Relaxed structures: Fm-3m Pd(111) on C2/m MgMoO4(110)

15 cells of Pd(111) on 2 of MgMoO4(110), with [2-31] along [001]; the film is strained by +0.3% and −4.8% in the plane and +2.4% along its normal. The learned potential PET-MAD placed the film on the substrate, for up to three pairs of terminations. DFT then relaxed up to 6 Å on each side of the interface, with the rest of the substrate held and the rest of the film rigid, and the same atoms of each slab alone.

The interface (Mg24Mo24O96Pd90), relaxed in r2SCAN+rVV10:
234
Lattice="1.5586 6.8432 0 -13.7734 0 0 0 0 46.08" pbc="T T F"
O -8.261 4.83 7.02
O -1.375 4.83 7.02
O -8.611 0.81 7.251
O -1.724 0.81 7.251
O -6.587 2.544 7.275
O 0.299 2.544 7.275
O -11.443 0.213 7.512
O -4.556 0.213 7.512
Mg -8.633 2.883 7.48
Mg -1.746 2.883 7.48
O -10.639 3.111 7.45
O -3.753 3.111 7.45
O -12.357 5.367 7.455
O -5.47 5.367 7.455
Mg -13.455 0.488 7.647
Mg -6.568 0.488 7.647
Mo -8.282 6.407 7.801
Mo -1.395 6.407 7.801
Mo -12.217 3.679 7.952
Mo -5.33 3.679 7.952
O -8.772 3.067 9.45
O -1.885 3.067 9.45
O -7.988 6.157 9.509
O -1.101 6.157 9.509
O -13.155 0.652 9.605
O -6.268 0.652 9.605
O -12.422 3.63 9.685
O -5.536 3.63 9.685
Mo -9.012 2.995 11.168
Mo -2.126 2.995 11.168
Mo -12.897 0.252 11.276
Mo -6.01 0.252 11.276
Mg -7.749 6.198 11.544
Mg -0.863 6.198 11.544
O -9.775 6.378 11.52
O -2.888 6.378 11.52
O -10.59 3.532 11.631
O -3.703 3.532 11.631
O -5.69 5.842 11.636
O 1.197 5.842 11.636
O -8.863 1.319 11.652
O -1.976 1.319 11.652
Mg -12.572 3.787 11.718
Mg -5.685 3.787 11.718
O -7.788 4.106 11.973
O -0.901 4.106 11.973
O -12.881 1.812 12.174
O -5.995 1.812 12.174
O -7.569 6.262 13.649
O -0.682 6.262 13.649
O -12.662 3.969 13.85
O -5.776 3.969 13.85
Mg -7.879 4.287 14.105
Mg -0.992 4.287 14.105
O -7.87 2.239 14.214
O -0.983 2.239 14.214
O -11.593 6.76 14.248
O -4.707 6.76 14.248
O -10.666 1.673 14.337
O -3.779 1.673 14.337
Mg -12.694 1.882 14.258
Mg -5.808 1.882 14.258
O -9.87 4.514 14.311
O -2.984 4.514 14.311
Mo -9.094 0.965 14.58
Mo -2.208 0.965 14.58
Mo -11.466 5.067 14.72
Mo -4.579 5.067 14.72
O -7.916 4.522 16.106
O -1.029 4.522 16.106
O -8.836 0.556 16.252
O -1.949 0.556 16.252
O -12.446 2.078 16.273
O -5.559 2.078 16.273
O -11.808 4.955 16.42
O -4.921 4.955 16.42
Mo -8.258 4.41 17.806
Mo -1.371 4.41 17.806
Mo -12.188 1.669 17.946
Mo -5.301 1.669 17.946
O -10.616 0.961 18.189
O -3.729 0.961 18.189
O -9.853 4.963 18.214
O -2.967 4.963 18.214
O -13.412 0.395 18.311
O -6.526 0.395 18.311
Mg -8.588 0.752 18.268
Mg -1.701 0.752 18.268
O -8.13 2.718 18.277
O -1.243 2.718 18.277
Mg -11.845 5.19 18.421
Mg -4.958 5.19 18.421
O -7.061 5.509 18.676
O -0.174 5.509 18.676
O -12.154 3.215 18.877
O -5.268 3.215 18.877
O -8.401 0.822 20.352
O -1.514 0.822 20.352
O -11.936 5.372 20.553
O -5.049 5.372 20.553
Mg -0.263 5.686 20.808
O -12.427 1.309 20.892
O -5.548 1.306 20.897
Mg -5.091 3.27 20.947
O -7.161 3.633 20.886
O -0.272 3.632 20.878
Mg -7.144 5.685 20.851
O -9.128 5.934 20.92
O -2.253 5.929 20.915
O -3.061 3.08 21.049
Mg -11.981 3.276 20.967
O -9.948 3.068 21.124
Mo -8.365 2.362 21.287
Mo -1.489 2.372 21.272
Mo -10.709 6.473 21.374
Mo -3.829 6.47 21.383
O -0.377 5.846 22.805
O -8.034 1.941 22.939
O -1.206 1.987 22.944
O -7.282 5.773 22.897
O -11.9 3.406 22.999
O -4.93 3.374 22.962
O -10.957 6.382 23.089
O -4.096 6.368 23.096
Mo -0.577 5.787 24.532
Mo -4.626 3.067 24.649
Mo -7.543 5.789 24.623
Mo -11.501 3.107 24.669
O -9.925 2.376 24.776
Mg -7.92 2.131 24.943
O -3.006 2.46 24.908
Mg -0.988 2.178 24.955
O -0.307 4.096 25.02
O -2.18 6.31 25.003
O -5.858 1.811 25.112
O -9.081 6.501 25.051
Mg -11.069 6.645 25.07
Mg -4.189 6.595 25.092
O -0.895 0.103 25.16
O -7.566 4.101 25.205
O -7.832 0.081 25.288
O -12.684 1.83 25.262
O -11.308 4.693 25.49
O -4.752 4.66 25.451
Pd -12.258 2.062 27.618
Pd -9.472 2.099 27.623
Pd -10.815 4.386 27.621
Pd -7.996 4.353 27.573
Pd -9.322 6.652 27.609
Pd -6.552 6.684 27.64
Pd -6.658 2.087 27.704
Pd -3.927 2.077 27.746
Pd 0.19 4.347 27.71
Pd -5.211 4.387 27.663
Pd -1.227 2.074 27.791
Pd -2.506 4.36 27.77
Pd -12.155 6.644 27.765
Pd -1.09 6.642 27.768
Pd -3.788 6.66 27.833
Pd -9.535 0.517 29.936
Pd -10.86 2.796 29.912
Pd -8.105 2.798 29.929
Pd -9.412 5.067 29.886
Pd -6.664 5.074 29.913
Pd -12.267 0.509 29.954
Pd -6.802 0.521 30.02
Pd -5.342 2.8 30.002
Pd 0.188 2.791 30.01
Pd -12.164 5.074 30.002
Pd -1.143 5.074 30.049
Pd -4.013 0.525 30.079
Pd -1.268 0.513 30.066
Pd -2.584 2.802 30.06
Pd -3.914 5.074 30.05
Pd -10.899 1.27 32.24
Pd -6.735 3.548 32.241
Pd -9.473 3.553 32.221
Pd -10.765 5.827 32.249
Pd -8.039 5.827 32.225
Pd -8.171 1.273 32.261
Pd -5.418 1.263 32.29
Pd -2.64 1.26 32.311
Pd 0.137 1.258 32.276
Pd -12.205 3.544 32.266
Pd -3.975 3.539 32.296
Pd -1.192 3.536 32.295
Pd -5.305 5.822 32.274
Pd -2.528 5.816 32.305
Pd 0.246 5.817 32.301
Pd -12.301 2.006 34.555
Pd -9.546 2.006 34.555
Pd -6.791 2.006 34.555
Pd -4.037 2.006 34.555
Pd -1.282 2.006 34.555
Pd -10.863 4.287 34.555
Pd -8.108 4.287 34.555
Pd -5.354 4.287 34.555
Pd -2.599 4.287 34.555
Pd 0.156 4.287 34.555
Pd -12.18 6.568 34.555
Pd -9.425 6.568 34.555
Pd -6.67 6.568 34.555
Pd -3.916 6.568 34.555
Pd -1.161 6.568 34.555
Pd -12.377 0.412 36.83
Pd -9.622 0.412 36.83
Pd -6.867 0.412 36.83
Pd -4.113 0.412 36.83
Pd -1.358 0.412 36.83
Pd -10.939 2.693 36.83
Pd -8.184 2.693 36.83
Pd -5.43 2.693 36.83
Pd -2.675 2.693 36.83
Pd 0.08 2.693 36.83
Pd -12.256 4.974 36.83
Pd -9.501 4.974 36.83
Pd -6.747 4.974 36.83
Pd -3.992 4.974 36.83
Pd -1.237 4.974 36.83
Pd -11.028 1.094 39.135
Pd -8.273 1.094 39.135
Pd -5.519 1.094 39.135
Pd -2.764 1.094 39.135
Pd -0.009 1.094 39.135
Pd -12.345 3.375 39.135
Pd -9.59 3.375 39.135
Pd -6.836 3.375 39.135
Pd -4.081 3.375 39.135
Pd -1.326 3.375 39.135
Pd -10.907 5.656 39.135
Pd -8.153 5.656 39.135
Pd -5.398 5.656 39.135
Pd -2.643 5.656 39.135
Pd 0.111 5.656 39.135

The strained slab of Fm-3m Pd(111) alone (Pd90), relaxed in r2SCAN+rVV10:
90
Lattice="1.5586 6.8432 0 -13.7734 0 0 0 0 25.6" pbc="T T F"
Pd -12.213 2.084 7.087
Pd -9.459 2.083 7.086
Pd -6.704 2.083 7.086
Pd -3.949 2.084 7.086
Pd -1.194 2.084 7.087
Pd -10.776 4.365 7.086
Pd -8.021 4.365 7.087
Pd -5.266 4.365 7.087
Pd -2.512 4.365 7.086
Pd 0.243 4.365 7.085
Pd -12.093 6.646 7.085
Pd -9.338 6.646 7.086
Pd -6.583 6.645 7.087
Pd -3.828 6.646 7.087
Pd -1.073 6.646 7.087
Pd -12.291 0.495 9.379
Pd -9.537 0.495 9.379
Pd -6.782 0.494 9.38
Pd -4.027 0.495 9.38
Pd -1.272 0.495 9.379
Pd -10.853 2.776 9.38
Pd -8.099 2.775 9.38
Pd -5.344 2.775 9.379
Pd -2.59 2.776 9.379
Pd 0.165 2.776 9.38
Pd -12.17 5.057 9.379
Pd -9.416 5.057 9.379
Pd -6.661 5.057 9.38
Pd -3.906 5.057 9.38
Pd -1.152 5.057 9.379
Pd -10.913 1.206 11.658
Pd -8.158 1.206 11.658
Pd -5.403 1.206 11.658
Pd -2.648 1.206 11.658
Pd 0.106 1.206 11.658
Pd -12.23 3.487 11.658
Pd -9.475 3.487 11.658
Pd -6.72 3.487 11.658
Pd -3.965 3.487 11.658
Pd -1.211 3.487 11.657
Pd -10.792 5.768 11.657
Pd -8.037 5.768 11.658
Pd -5.282 5.768 11.658
Pd -2.528 5.768 11.658
Pd 0.227 5.768 11.657
Pd -12.306 1.908 13.939
Pd -9.551 1.908 13.939
Pd -6.797 1.908 13.939
Pd -4.042 1.908 13.939
Pd -1.287 1.908 13.939
Pd -10.868 4.19 13.939
Pd -8.114 4.19 13.939
Pd -5.359 4.19 13.939
Pd -2.604 4.19 13.939
Pd 0.15 4.19 13.939
Pd -12.185 6.471 13.939
Pd -9.431 6.471 13.939
Pd -6.676 6.471 13.939
Pd -3.921 6.471 13.939
Pd -1.167 6.471 13.939
Pd -12.382 0.315 16.213
Pd -9.628 0.315 16.213
Pd -6.873 0.315 16.213
Pd -4.118 0.315 16.213
Pd -1.364 0.315 16.213
Pd -10.945 2.596 16.213
Pd -8.19 2.596 16.213
Pd -5.435 2.596 16.213
Pd -2.68 2.596 16.213
Pd 0.074 2.596 16.213
Pd -12.261 4.877 16.213
Pd -9.507 4.877 16.213
Pd -6.752 4.877 16.213
Pd -3.997 4.877 16.213
Pd -1.243 4.877 16.213
Pd -11.034 0.997 18.519
Pd -8.279 0.997 18.519
Pd -5.524 0.997 18.519
Pd -2.77 0.997 18.519
Pd -0.015 0.997 18.519
Pd -12.351 3.278 18.519
Pd -9.596 3.278 18.519
Pd -6.841 3.278 18.519
Pd -4.087 3.278 18.519
Pd -1.332 3.278 18.519
Pd -10.913 5.559 18.519
Pd -8.158 5.559 18.519
Pd -5.403 5.559 18.519
Pd -2.649 5.559 18.519
Pd 0.106 5.559 18.519
